Relaxed structures from a DFT study of interstitial C next to interstitial H in C (Fd-3m)

They can include metastable forms, forms that only their symmetry keeps from distorting, and reference structures, such as a clean host or a free molecule. Many lattices were held, and may come from another functional. Learned potentials proposed many of the starting structures, and made any amorphous part.

A supercell with the defect (97 C and 1 H atoms, charge -1), relaxed in r2SCAN:
98
Lattice="-7.1196 3.5598 3.5598 -7.1196 -5.3397 1.7799 0 1.7799 8.8994" pbc="T T T"
C -4.023 -2.224 1.347
C -2.235 -0.496 1.351
C -4.909 -3.117 2.234
C -3.123 -1.354 2.237
C -4.852 0.476 2.215
C -1.313 0.374 2.267
C -7.526 -4.198 3.148
C -5.794 -2.216 3.104
C -7.542 -0.383 3.132
C -3.992 -0.441 3.109
C -5.752 1.341 3.109
C -2.195 1.341 3.09
C -10.182 -3.073 3.967
C -6.707 -3.132 3.972
C -4.898 -1.336 4.004
C -3.101 0.45 3.987
C -6.657 0.469 4.012
C -8.456 2.202 4.01
C -4.862 2.211 4
C -8.457 -1.228 4.065
C -11.111 -2.211 4.888
C -7.576 -2.215 4.882
C -4.005 -2.225 4.897
C -9.343 -0.392 4.938
C -5.78 -0.444 4.892
C -2.218 -0.444 4.869
C -7.555 1.336 4.907
C -3.986 1.323 4.878
C -5.738 3.067 4.891
C -8.452 -3.11 5.776
C -13.745 -1.42 5.805
C -10.234 -1.323 5.793
C -6.68 -1.336 5.78
C -3.129 -1.312 5.773
C -4.895 0.444 5.779
C -1.338 0.424 5.753
C -8.459 0.464 5.812
C -6.665 2.211 5.793
C -3.111 2.205 5.772
C -2.226 1.272 6.626
C -7.563 -4.002 6.668
C -9.343 -2.226 6.672
C -5.797 -2.222 6.679
C -11.126 -0.447 6.684
C -7.567 -0.447 6.679
C -4.023 -0.444 6.668
C -9.343 1.335 6.692
C -5.784 1.325 6.671
C -7.559 3.085 6.696
C -6.685 -3.109 7.576
C -12.009 -1.35 7.565
C -8.459 -1.341 7.571
C -4.94 -1.308 7.573
C -10.235 0.437 7.579
C -3.135 0.422 7.553
C -6.687 0.45 7.563
C -8.452 2.231 7.558
C -4.903 2.21 7.565
C -6.673 4.006 7.564
C -12.909 -0.446 8.444
C -7.559 1.384 8.416
C -11.121 -2.245 8.452
C -7.595 -2.234 8.481
C -9.323 -0.447 8.456
C -5.824 -0.441 8.467
C -4.049 1.278 8.453
C -5.771 3.129 8.451
C -8.477 -3.229 9.288
C -12.02 0.443 9.346
C -4.926 0.431 9.346
C -8.417 0.559 9.289
C -3.168 2.125 9.328
C -6.659 2.251 9.332
C -10.225 -1.396 9.356
C -6.732 -1.316 9.399
C -9.383 -2.493 10.189
C -7.488 -0.191 10.204
C -9.356 1.407 10.221
C -5.741 1.39 10.234
C -7.552 3.122 10.22
C -3.961 3.132 10.21
C -5.81 -2.228 10.265
H -9.285 -0.61 10.309
C -11.127 -0.438 10.253
C -8.569 -0.676 11.02
C -8.45 -1.98 11.1
C -12.004 -1.324 11.125
C -6.617 0.552 11.124
C -8.454 2.256 11.123
C -6.66 3.99 11.119
C -10.303 0.571 11.165
C -12.902 -0.438 12.019
C -11.182 1.399 12.027
C -9.352 3.119 12.017
C -7.547 4.839 12.002
C -9.381 -0.184 12.096
C -12.035 0.465 12.914
C -10.257 2.251 12.921

A supercell with the defect (97 C and 1 H atoms, charge -1), relaxed in HSE06:
98
Lattice="-7.1196 3.5598 3.5598 -7.1196 -5.3397 1.7799 0 1.7799 8.8994" pbc="T T T"
C -4.023 -2.224 1.347
C -2.235 -0.494 1.351
C -4.909 -3.118 2.234
C -3.123 -1.354 2.237
C -4.852 0.476 2.215
C -1.314 0.374 2.267
C -5.794 -2.215 3.104
C -7.542 -0.384 3.132
C -3.993 -0.441 3.109
C -5.753 1.341 3.109
C -2.195 1.341 3.09
C -7.524 -4.199 3.15
C -10.182 -3.072 3.967
C -6.706 -3.133 3.973
C -4.898 -1.336 4.004
C -3.101 0.45 3.987
C -6.657 0.47 4.012
C -8.456 2.203 4.01
C -4.862 2.211 4
C -8.456 -1.228 4.066
C -11.111 -2.212 4.888
C -7.576 -2.215 4.882
C -4.005 -2.225 4.897
C -9.344 -0.391 4.938
C -5.78 -0.444 4.893
C -2.218 -0.445 4.869
C -7.555 1.337 4.907
C -3.986 1.323 4.878
C -5.739 3.066 4.891
C -8.452 -3.11 5.776
C -13.745 -1.42 5.804
C -10.234 -1.323 5.792
C -6.679 -1.336 5.78
C -3.128 -1.312 5.773
C -4.894 0.445 5.779
C -1.337 0.424 5.753
C -8.458 0.464 5.812
C -6.665 2.211 5.792
C -3.111 2.206 5.772
C -2.226 1.272 6.626
C -7.563 -4.001 6.668
C -9.343 -2.226 6.672
C -5.797 -2.222 6.679
C -11.126 -0.447 6.684
C -7.567 -0.446 6.68
C -4.023 -0.445 6.669
C -9.343 1.335 6.692
C -5.784 1.325 6.671
C -7.559 3.085 6.697
C -6.685 -3.109 7.576
C -12.01 -1.35 7.565
C -8.458 -1.341 7.571
C -4.94 -1.308 7.572
C -10.235 0.437 7.579
C -3.134 0.422 7.553
C -6.687 0.45 7.563
C -8.452 2.23 7.558
C -4.903 2.21 7.565
C -6.673 4.006 7.564
C -12.909 -0.446 8.444
C -7.558 1.384 8.416
C -11.121 -2.245 8.451
C -7.595 -2.234 8.481
C -9.323 -0.448 8.457
C -5.824 -0.442 8.467
C -4.05 1.278 8.453
C -5.771 3.129 8.451
C -8.477 -3.228 9.288
C -12.019 0.443 9.346
C -4.926 0.43 9.346
C -8.419 0.557 9.29
C -3.168 2.125 9.329
C -6.659 2.25 9.332
C -10.225 -1.397 9.355
C -6.731 -1.315 9.398
C -9.387 -2.491 10.186
C -7.486 -0.192 10.203
C -9.356 1.405 10.222
C -5.74 1.39 10.233
C -7.552 3.121 10.221
C -3.961 3.132 10.21
C -5.81 -2.228 10.264
H -9.286 -0.606 10.307
C -11.125 -0.438 10.253
C -8.568 -0.674 11.02
C -8.451 -1.981 11.1
C -12.004 -1.325 11.125
C -6.616 0.552 11.126
C -8.453 2.256 11.123
C -6.66 3.99 11.119
C -10.302 0.569 11.164
C -12.902 -0.438 12.019
C -11.182 1.399 12.027
C -9.352 3.118 12.017
C -7.548 4.841 12.003
C -9.382 -0.185 12.097
C -12.034 0.465 12.913
C -10.256 2.25 12.92

A supercell with the defect (97 C and 1 H atoms, charge -1), relaxed in PBEsol:
98
Lattice="-7.1196 3.5598 3.5598 -7.1196 -5.3397 1.7799 0 1.7799 8.8994" pbc="T T T"
C -4.023 -2.224 1.347
C -2.235 -0.494 1.351
C -4.909 -3.118 2.235
C -3.124 -1.354 2.237
C -4.851 0.477 2.215
C -1.315 0.375 2.267
C -5.793 -2.215 3.105
C -7.542 -0.383 3.132
C -3.992 -0.441 3.109
C -5.752 1.341 3.109
C -2.195 1.341 3.09
C -7.52 -4.197 3.154
C -10.181 -3.074 3.967
C -6.706 -3.132 3.973
C -4.898 -1.335 4.004
C -3.101 0.449 3.986
C -6.657 0.47 4.013
C -8.456 2.203 4.01
C -4.861 2.211 4
C -8.455 -1.227 4.067
C -11.111 -2.211 4.888
C -7.575 -2.215 4.882
C -4.005 -2.225 4.897
C -9.344 -0.391 4.939
C -5.78 -0.444 4.893
C -2.218 -0.445 4.869
C -7.555 1.337 4.907
C -3.985 1.322 4.878
C -5.737 3.066 4.892
C -8.452 -3.11 5.776
C -13.745 -1.419 5.803
C -10.234 -1.323 5.793
C -6.679 -1.336 5.78
C -3.129 -1.313 5.773
C -4.894 0.444 5.778
C -1.337 0.423 5.753
C -8.458 0.465 5.813
C -6.665 2.211 5.793
C -3.111 2.205 5.771
C -2.227 1.271 6.625
C -7.562 -4.002 6.668
C -9.343 -2.227 6.672
C -5.797 -2.222 6.68
C -11.126 -0.447 6.684
C -7.567 -0.447 6.68
C -4.023 -0.445 6.669
C -9.343 1.335 6.693
C -5.783 1.324 6.671
C -7.558 3.085 6.697
C -6.685 -3.109 7.576
C -12.009 -1.35 7.565
C -8.458 -1.341 7.571
C -4.941 -1.307 7.572
C -10.235 0.437 7.579
C -3.135 0.422 7.553
C -6.687 0.45 7.563
C -8.453 2.231 7.558
C -4.902 2.21 7.564
C -6.672 4.006 7.564
C -12.908 -0.446 8.444
C -7.557 1.384 8.415
C -11.121 -2.246 8.451
C -7.595 -2.234 8.481
C -9.323 -0.448 8.457
C -5.824 -0.441 8.467
C -4.05 1.277 8.453
C -5.77 3.129 8.451
C -8.476 -3.228 9.286
C -12.019 0.443 9.346
C -4.926 0.43 9.346
C -8.419 0.557 9.289
C -3.169 2.126 9.331
C -6.658 2.25 9.332
C -10.226 -1.396 9.356
C -6.734 -1.318 9.4
C -9.39 -2.491 10.182
C -7.484 -0.193 10.201
C -9.356 1.405 10.221
C -5.74 1.39 10.233
C -7.552 3.121 10.22
C -3.96 3.133 10.211
C -5.811 -2.228 10.264
H -9.296 -0.604 10.299
C -11.126 -0.437 10.253
C -8.567 -0.671 11.022
C -8.448 -1.983 11.097
C -12.003 -1.325 11.126
C -6.615 0.553 11.127
C -8.454 2.255 11.123
C -6.66 3.99 11.118
C -10.303 0.57 11.164
C -12.901 -0.438 12.019
C -11.183 1.4 12.028
C -9.353 3.118 12.018
C -7.547 4.84 12.003
C -9.385 -0.186 12.1
C -12.034 0.465 12.914
C -10.257 2.251 12.921

A supercell with the defect (97 C and 1 H atoms, charge -1), relaxed in RPBE:
98
Lattice="-7.1196 3.5598 3.5598 -7.1196 -5.3397 1.7799 0 1.7799 8.8994" pbc="T T T"
C -4.023 -2.224 1.347
C -2.235 -0.494 1.351
C -4.909 -3.118 2.235
C -3.124 -1.354 2.237
C -4.852 0.477 2.215
C -1.315 0.376 2.267
C -5.793 -2.215 3.105
C -7.542 -0.384 3.132
C -3.993 -0.441 3.109
C -5.752 1.341 3.109
C -2.195 1.341 3.091
C -7.52 -4.196 3.153
C -10.182 -3.075 3.968
C -6.706 -3.132 3.974
C -4.898 -1.335 4.004
C -3.101 0.45 3.987
C -6.657 0.47 4.013
C -8.456 2.203 4.01
C -4.861 2.211 4
C -8.455 -1.228 4.067
C -11.111 -2.211 4.888
C -7.575 -2.215 4.882
C -4.005 -2.225 4.897
C -9.344 -0.391 4.938
C -5.78 -0.444 4.893
C -2.218 -0.445 4.869
C -7.555 1.337 4.907
C -3.986 1.322 4.878
C -5.737 3.066 4.892
C -8.452 -3.11 5.776
C -13.745 -1.419 5.804
C -10.234 -1.323 5.793
C -6.679 -1.336 5.78
C -3.129 -1.313 5.773
C -4.894 0.444 5.778
C -1.337 0.423 5.753
C -8.458 0.464 5.812
C -6.665 2.211 5.793
C -3.111 2.205 5.772
C -2.227 1.271 6.625
C -7.562 -4.002 6.668
C -9.343 -2.226 6.673
C -5.797 -2.222 6.679
C -11.126 -0.447 6.684
C -7.567 -0.447 6.68
C -4.023 -0.445 6.669
C -9.343 1.335 6.693
C -5.783 1.324 6.671
C -7.558 3.085 6.697
C -6.685 -3.109 7.576
C -12.009 -1.35 7.566
C -8.458 -1.341 7.571
C -4.941 -1.307 7.572
C -10.235 0.437 7.579
C -6.686 0.45 7.563
C -3.135 0.422 7.553
C -8.453 2.231 7.558
C -4.902 2.21 7.564
C -6.672 4.006 7.564
C -12.908 -0.446 8.444
C -7.557 1.384 8.415
C -11.121 -2.246 8.451
C -7.595 -2.234 8.481
C -9.323 -0.447 8.456
C -5.824 -0.441 8.467
C -4.05 1.278 8.453
C -5.77 3.129 8.451
C -8.476 -3.228 9.287
C -12.019 0.443 9.346
C -4.926 0.43 9.346
C -8.419 0.557 9.288
C -3.169 2.126 9.331
C -6.658 2.25 9.332
C -10.226 -1.395 9.355
C -6.733 -1.318 9.4
C -9.39 -2.491 10.183
C -7.484 -0.193 10.201
C -9.356 1.405 10.221
C -5.74 1.39 10.233
C -7.552 3.121 10.22
C -3.96 3.133 10.211
C -5.811 -2.228 10.264
H -9.293 -0.604 10.302
C -11.126 -0.437 10.253
C -8.569 -0.672 11.02
C -8.445 -1.983 11.095
C -12.003 -1.324 11.125
C -6.615 0.552 11.127
C -8.454 2.255 11.123
C -6.66 3.99 11.118
C -10.304 0.57 11.164
C -12.901 -0.438 12.019
C -11.183 1.399 12.028
C -9.353 3.118 12.018
C -7.547 4.84 12.003
C -9.385 -0.187 12.1
C -12.034 0.465 12.914
C -10.257 2.25 12.921
